Relaxed structures: Pm-3m BaSnO3(110) on I-42d AgGaS2(101)

3 cells of BaSnO3(110) on 2 of AgGaS2(101), with [1-10] along [010]; the film is strained by −1.7% and −4.6% in the plane and +2.1% along its normal. The learned potential PET-MAD placed the film on the substrate, for up to three pairs of terminations. DFT then relaxed up to 6 Å on each side of the interface, with the rest of the substrate held and the rest of the film rigid, and the same atoms of each slab alone.

The interface (20 Ag, 21 Ba, 20 Ga, 63 O, 40 S and 21 Sn atoms), relaxed in r2SCAN+rVV10:
185
Lattice="5.7346 0 0 0 11.8003 0 0 0 60.48" pbc="T T F"
S 0.87 5.686 7.737
S 3.737 11.586 7.737
Ag 2.686 4.28 8.198
Ag 5.554 10.181 8.198
Ag 5.454 1.109 8.982
Ag 2.586 7.009 8.982
S 4.417 3.369 9.511
S 1.55 9.27 9.511
Ga 0.081 5.209 9.775
Ga 2.948 11.109 9.775
S 1.679 1.091 10.502
S 4.546 6.991 10.502
Ga 2.863 2.936 11.155
Ga 5.731 8.836 11.155
S 1.426 4.65 11.572
S 4.293 10.55 11.572
Ag 0.019 0.664 12.376
Ag 2.886 6.564 12.376
S 4.084 2.476 13.019
S 1.216 8.376 13.019
Ag 0 4.3 13.646
Ag 2.867 10.2 13.646
S 1.434 0.329 14.462
S 4.301 6.229 14.462
Ga 2.867 2.046 14.899
Ga 0 7.947 14.899
S 1.651 3.87 15.525
S 4.518 9.77 15.525
Ga 2.867 5.693 16.152
Ga 0 11.593 16.152
S 4.301 1.511 16.588
S 1.434 7.411 16.588
Ag 0 3.44 17.405
Ag 2.867 9.34 17.405
S 4.084 5.263 18.031
S 1.216 11.163 18.031
Ag 2.867 1.186 18.658
Ag 0 7.087 18.658
S 1.434 3.115 19.474
S 4.301 9.015 19.474
Ga 2.867 4.833 19.911
Ga 0 10.733 19.911
S 4.518 0.756 20.537
S 1.651 6.657 20.537
Ga 0 2.58 21.164
Ga 2.867 8.48 21.164
S 4.301 4.298 21.6
S 1.434 10.198 21.6
Ag 2.867 0.326 22.417
Ag 0 6.227 22.417
S 1.216 2.15 23.043
S 4.084 8.05 23.043
Ag 2.867 3.973 23.67
Ag 0 9.873 23.67
S 4.301 0.002 24.486
S 1.434 5.902 24.486
Ga 0 1.72 24.922
Ga 2.867 7.62 24.922
S 4.518 3.543 25.549
S 1.651 9.443 25.549
Ga 0 5.367 26.175
Ga 2.867 11.267 26.175
S 1.461 1.21 26.63
S 4.344 7.111 26.609
Ag 2.703 3.391 27.218
Ag 0.262 8.878 27.654
S 4.378 10.829 27.89
S 0.857 4.816 28.125
Ag 3.152 6.077 28.561
Ag 0.191 0.763 28.876
S 2.118 8.365 29.312
Ga 3.42 10.181 29.869
S 2.144 0.172 30.398
Ga 0.477 4.492 30.435
S 2.744 4.311 30.452
Ga 3.074 2.145 30.837
S 5.405 2.364 31.06
S 5.216 6.328 31.33
Ga 1.306 8.054 31.376
S 5.079 9.767 31.4
O 2.079 9.538 32.341
O 2.187 6.654 32.369
O 2.559 2.185 32.627
O 0.745 4.184 33.538
Ba 3.608 0.089 33.556
O 0.669 0.232 33.643
Ba 3.629 4.301 33.562
Sn 0.844 2.204 33.683
Sn 0.788 6.164 33.721
Sn 0.752 10.053 33.727
Ba 3.631 8.112 33.838
O 0.48 8.103 34.053
O 4.955 2.233 34.978
O 5.041 6.001 35.159
O 2.188 6.08 35.216
O 2.19 10.123 35.199
O 5.033 10.191 35.176
O 2.075 2.217 35.3
Sn 3.619 2.209 36.632
O 3.643 8.105 36.646
Ba 0.747 0.258 36.676
O 3.631 0.255 36.694
Ba 0.751 4.158 36.687
O 3.633 4.159 36.727
Sn 3.629 6.119 36.677
Ba 0.752 8.104 36.715
Sn 3.623 10.092 36.681
O 2.19 2.206 38.154
O 5.058 2.206 38.154
O 2.19 6.14 38.154
O 5.058 6.14 38.154
O 2.19 10.073 38.154
O 5.058 10.073 38.154
O 0.757 0.239 39.643
Ba 3.624 0.239 39.643
Sn 0.757 2.206 39.643
O 0.757 4.173 39.643
Ba 3.624 4.173 39.643
Sn 0.757 6.14 39.643
O 0.757 8.106 39.643
Ba 3.624 8.106 39.643
Sn 0.757 10.073 39.643
O 2.19 2.206 41.131
O 5.058 2.206 41.131
O 2.19 6.14 41.131
O 5.058 6.14 41.131
O 2.19 10.073 41.131
O 5.058 10.073 41.131
Ba 0.757 0.239 42.62
O 3.624 0.239 42.62
Sn 3.624 2.206 42.62
Ba 0.757 4.173 42.62
O 3.624 4.173 42.62
Sn 3.624 6.14 42.62
Ba 0.757 8.106 42.62
O 3.624 8.106 42.62
Sn 3.624 10.073 42.62
O 2.19 2.206 44.109
O 5.058 2.206 44.109
O 2.19 6.14 44.109
O 5.058 6.14 44.109
O 2.19 10.073 44.109
O 5.058 10.073 44.109
O 0.757 0.239 45.598
Ba 3.624 0.239 45.598
Sn 0.757 2.206 45.598
O 0.757 4.173 45.598
Ba 3.624 4.173 45.598
Sn 0.757 6.14 45.598
O 0.757 8.106 45.598
Ba 3.624 8.106 45.598
Sn 0.757 10.073 45.598
O 2.19 2.206 47.087
O 5.058 2.206 47.087
O 2.19 6.14 47.087
O 5.058 6.14 47.087
O 2.19 10.073 47.087
O 5.058 10.073 47.087
Ba 0.731 0.237 48.53
Ba 0.731 4.171 48.53
Ba 0.731 8.104 48.53
O 3.629 0.239 48.577
Sn 3.625 2.205 48.587
O 3.629 4.173 48.577
Sn 3.625 6.139 48.587
O 3.629 8.106 48.577
Sn 3.625 10.072 48.587
O 2.091 2.206 49.936
O 2.091 6.139 49.936
O 2.091 10.072 49.936
O 4.997 2.207 50.159
O 4.997 6.14 50.159
O 4.997 10.073 50.159
Sn 0.824 2.205 51.504
Sn 0.824 6.139 51.504
Sn 0.824 10.072 51.504
Ba 3.507 0.239 51.727
Ba 3.507 4.172 51.727
Ba 3.507 8.106 51.727
O 0.381 0.239 51.76
O 0.381 4.172 51.76
O 0.381 8.106 51.76
O 2.313 2.205 52.763
O 2.313 6.139 52.763
O 2.313 10.072 52.763

The strained slab of Pm-3m BaSnO3(110) alone (21 Ba, 63 O and 21 Sn atoms), relaxed in r2SCAN+rVV10:
105
Lattice="5.7346 0 0 0 11.8003 0 0 0 33.6" pbc="T T F"
O 2.3 2.204 6.661
O 2.3 6.137 6.662
O 2.3 10.07 6.662
O 0.401 0.237 7.691
Ba 3.517 0.237 7.671
O 0.401 4.17 7.694
Ba 3.517 4.17 7.672
O 0.401 8.104 7.694
Ba 3.517 8.104 7.674
Sn 0.828 2.203 7.925
Sn 0.828 6.137 7.925
Sn 0.828 10.071 7.925
O 5.005 2.203 9.267
O 5.005 6.137 9.267
O 5.005 10.071 9.267
O 2.101 2.203 9.487
O 2.101 6.137 9.488
O 2.101 10.071 9.487
Sn 3.631 2.204 10.831
Sn 3.631 6.137 10.832
Sn 3.631 10.071 10.831
Ba 0.736 0.237 10.882
O 3.631 0.237 10.859
Ba 0.736 4.17 10.881
O 3.631 4.17 10.857
Ba 0.736 8.104 10.882
O 3.632 8.104 10.858
O 2.193 2.204 12.334
O 5.06 2.204 12.334
O 2.193 6.137 12.334
O 5.06 6.137 12.334
O 2.193 10.071 12.334
O 5.06 10.071 12.334
O 0.759 0.237 13.823
Ba 3.627 0.237 13.823
Sn 0.759 2.204 13.823
O 0.759 4.17 13.823
Ba 3.627 4.17 13.823
Sn 0.759 6.137 13.823
O 0.759 8.104 13.823
Ba 3.627 8.104 13.823
Sn 0.759 10.071 13.823
O 2.193 2.204 15.312
O 5.06 2.204 15.312
O 2.193 6.137 15.312
O 5.06 6.137 15.312
O 2.193 10.071 15.312
O 5.06 10.071 15.312
Ba 0.759 0.237 16.8
O 3.627 0.237 16.8
Sn 3.627 2.204 16.8
Ba 0.759 4.17 16.8
O 3.627 4.17 16.8
Sn 3.627 6.137 16.8
Ba 0.759 8.104 16.8
O 3.627 8.104 16.8
Sn 3.627 10.071 16.8
O 2.193 2.204 18.289
O 5.06 2.204 18.289
O 2.193 6.137 18.289
O 5.06 6.137 18.289
O 2.193 10.071 18.289
O 5.06 10.071 18.289
O 0.759 0.237 19.778
Ba 3.627 0.237 19.778
Sn 0.759 2.204 19.778
O 0.759 4.17 19.778
Ba 3.627 4.17 19.778
Sn 0.759 6.137 19.778
O 0.759 8.104 19.778
Ba 3.627 8.104 19.778
Sn 0.759 10.071 19.778
O 2.193 2.204 21.267
O 5.06 2.204 21.267
O 2.193 6.137 21.267
O 5.06 6.137 21.267
O 2.193 10.071 21.267
O 5.06 10.071 21.267
Ba 0.734 0.235 22.71
Ba 0.734 4.168 22.71
Ba 0.734 8.102 22.71
O 3.631 0.237 22.757
Sn 3.628 2.203 22.767
O 3.631 4.17 22.757
Sn 3.628 6.136 22.767
O 3.631 8.104 22.757
Sn 3.628 10.07 22.767
O 2.093 2.203 24.116
O 2.093 6.137 24.116
O 2.093 10.07 24.116
O 5 2.204 24.339
O 5 6.138 24.339
O 5 10.071 24.339
Sn 0.826 2.203 25.684
Sn 0.826 6.136 25.684
Sn 0.826 10.07 25.684
O 0.384 0.236 25.94
Ba 3.509 0.236 25.907
O 0.384 4.17 25.94
Ba 3.509 4.17 25.907
O 0.384 8.103 25.94
Ba 3.509 8.103 25.907
O 2.315 2.203 26.943
O 2.315 6.136 26.943
O 2.315 10.07 26.943

The interface (20 Ag, 21 Ba, 20 Ga, 63 O, 40 S and 21 Sn atoms), relaxed in r2SCAN+rVV10:
185
Lattice="5.7346 0 0 0 11.8003 0 0 0 60.48" pbc="T T F"
S 4.384 3.413 7.25
S 1.516 9.313 7.25
S 1.589 1.16 8.046
S 4.456 7.06 8.046
Ga 5.394 5.062 8.261
Ga 2.527 10.963 8.261
Ga 2.873 2.864 8.816
Ga 0.005 8.764 8.816
S 1.555 4.713 9.376
S 4.422 10.613 9.376
Ag 0.126 0.816 10.085
Ag 2.994 6.716 10.085
S 4.058 2.475 10.755
S 1.191 8.375 10.755
Ag 5.728 4.291 11.349
Ag 2.861 10.191 11.349
S 1.434 0.329 12.203
S 4.301 6.229 12.203
Ga 2.867 2.046 12.64
Ga 0 7.947 12.64
S 1.651 3.87 13.266
S 4.518 9.77 13.266
Ga 2.867 5.693 13.893
Ga 0 11.593 13.893
S 4.301 1.511 14.329
S 1.434 7.411 14.329
Ag 0 3.44 15.146
Ag 2.867 9.34 15.146
S 4.084 5.263 15.772
S 1.216 11.163 15.772
Ag 2.867 1.186 16.399
Ag 0 7.087 16.399
S 1.434 3.115 17.215
S 4.301 9.015 17.215
Ga 2.867 4.833 17.652
Ga 0 10.733 17.652
S 4.518 0.756 18.278
S 1.651 6.657 18.278
Ga 0 2.58 18.904
Ga 2.867 8.48 18.904
S 4.301 4.298 19.341
S 1.434 10.198 19.341
Ag 2.867 0.326 20.157
Ag 0 6.227 20.157
S 1.216 2.15 20.784
S 4.084 8.05 20.784
Ag 2.867 3.973 21.41
Ag 0 9.873 21.41
S 4.301 0.002 22.227
S 1.434 5.902 22.227
Ga 0 1.72 22.663
Ga 2.867 7.62 22.663
S 4.518 3.543 23.29
S 1.651 9.443 23.29
Ga 0 5.367 23.916
Ga 2.867 11.267 23.916
S 1.434 1.184 24.353
S 4.301 7.085 24.353
Ag 2.867 3.113 25.169
Ag 0 9.014 25.169
S 1.216 4.937 25.796
S 4.084 10.837 25.796
Ag 0.093 0.768 26.465
Ag 2.907 6.751 26.484
S 4.416 2.758 27.148
S 1.309 8.622 27.325
Ga 2.779 10.353 27.606
Ga 0.011 4.529 27.675
S 1.792 0.481 28.327
S 4.395 6.17 28.444
Ga 3.124 2.297 28.932
Ga 5.554 8.025 29.028
S 1.627 4.029 29.261
S 4.143 9.833 29.339
Ag 5.559 0.075 29.687
S 4.207 1.8 30.846
Ag 1.829 5.892 30.78
Ag 2.334 9.102 30.782
Ag 0.691 2.665 31.167
S 0.296 7.838 31.224
O 2.207 2.323 32.797
O 2.506 6.163 32.949
O 2.446 10.058 32.906
Ba 3.655 0.326 33.575
O 0.582 0.259 33.852
Ba 3.674 4.153 33.86
O 0.554 4.226 33.984
Ba 3.764 8.136 33.994
Sn 0.885 2.226 34.218
Sn 0.984 6.167 34.208
Sn 0.982 10.131 34.215
O 0.719 8.145 34.309
O 5.085 2.193 35.504
O 5.115 6.131 35.508
O 5.1 10.193 35.48
O 2.248 2.222 35.688
O 2.247 6.089 35.751
O 2.237 10.202 35.756
O 3.761 8.145 37.035
Sn 3.747 2.226 37.085
Ba 0.868 4.199 37.148
O 3.78 4.189 37.142
Sn 3.767 6.161 37.085
Ba 0.883 8.143 37.13
Sn 3.766 10.127 37.075
Ba 0.867 0.274 37.163
O 3.774 0.28 37.241
O 2.323 2.238 38.587
O 5.191 2.238 38.587
O 2.323 6.172 38.587
O 5.191 6.172 38.587
O 2.323 10.105 38.587
O 5.191 10.105 38.587
O 0.89 0.272 40.076
Ba 3.757 0.272 40.076
Sn 0.89 2.238 40.076
O 0.89 4.205 40.076
Ba 3.757 4.205 40.076
Sn 0.89 6.172 40.076
O 0.89 8.138 40.076
Ba 3.757 8.138 40.076
Sn 0.89 10.105 40.076
O 2.323 2.238 41.564
O 5.191 2.238 41.564
O 2.323 6.172 41.564
O 5.191 6.172 41.564
O 2.323 10.105 41.564
O 5.191 10.105 41.564
Ba 0.89 0.272 43.053
O 3.757 0.272 43.053
Sn 3.757 2.238 43.053
Ba 0.89 4.205 43.053
O 3.757 4.205 43.053
Sn 3.757 6.172 43.053
Ba 0.89 8.138 43.053
O 3.757 8.138 43.053
Sn 3.757 10.105 43.053
O 2.323 2.238 44.542
O 5.191 2.238 44.542
O 2.323 6.172 44.542
O 5.191 6.172 44.542
O 2.323 10.105 44.542
O 5.191 10.105 44.542
O 0.89 0.272 46.031
Ba 3.757 0.272 46.031
Sn 0.89 2.238 46.031
O 0.89 4.205 46.031
Ba 3.757 4.205 46.031
Sn 0.89 6.172 46.031
O 0.89 8.138 46.031
Ba 3.757 8.138 46.031
Sn 0.89 10.105 46.031
O 2.323 2.238 47.52
O 5.191 2.238 47.52
O 2.323 6.172 47.52
O 5.191 6.172 47.52
O 2.323 10.105 47.52
O 5.191 10.105 47.52
Ba 0.864 0.269 48.963
O 3.762 0.271 49.01
Sn 3.758 2.237 49.02
Ba 0.864 4.203 48.963
O 3.762 4.205 49.01
Sn 3.758 6.171 49.02
Ba 0.864 8.136 48.963
O 3.762 8.138 49.01
Sn 3.758 10.104 49.02
O 2.224 2.238 50.369
O 2.224 6.171 50.369
O 2.224 10.104 50.369
O 5.13 2.239 50.592
O 5.13 6.172 50.592
O 5.13 10.105 50.592
Sn 0.956 2.237 51.938
Sn 0.956 6.171 51.938
Sn 0.956 10.104 51.938
O 0.514 0.271 52.193
Ba 3.64 0.271 52.16
O 0.514 4.204 52.193
Ba 3.64 4.204 52.16
O 0.514 8.138 52.193
Ba 3.64 8.138 52.16
O 2.446 2.237 53.196
O 2.446 6.171 53.196
O 2.446 10.104 53.196
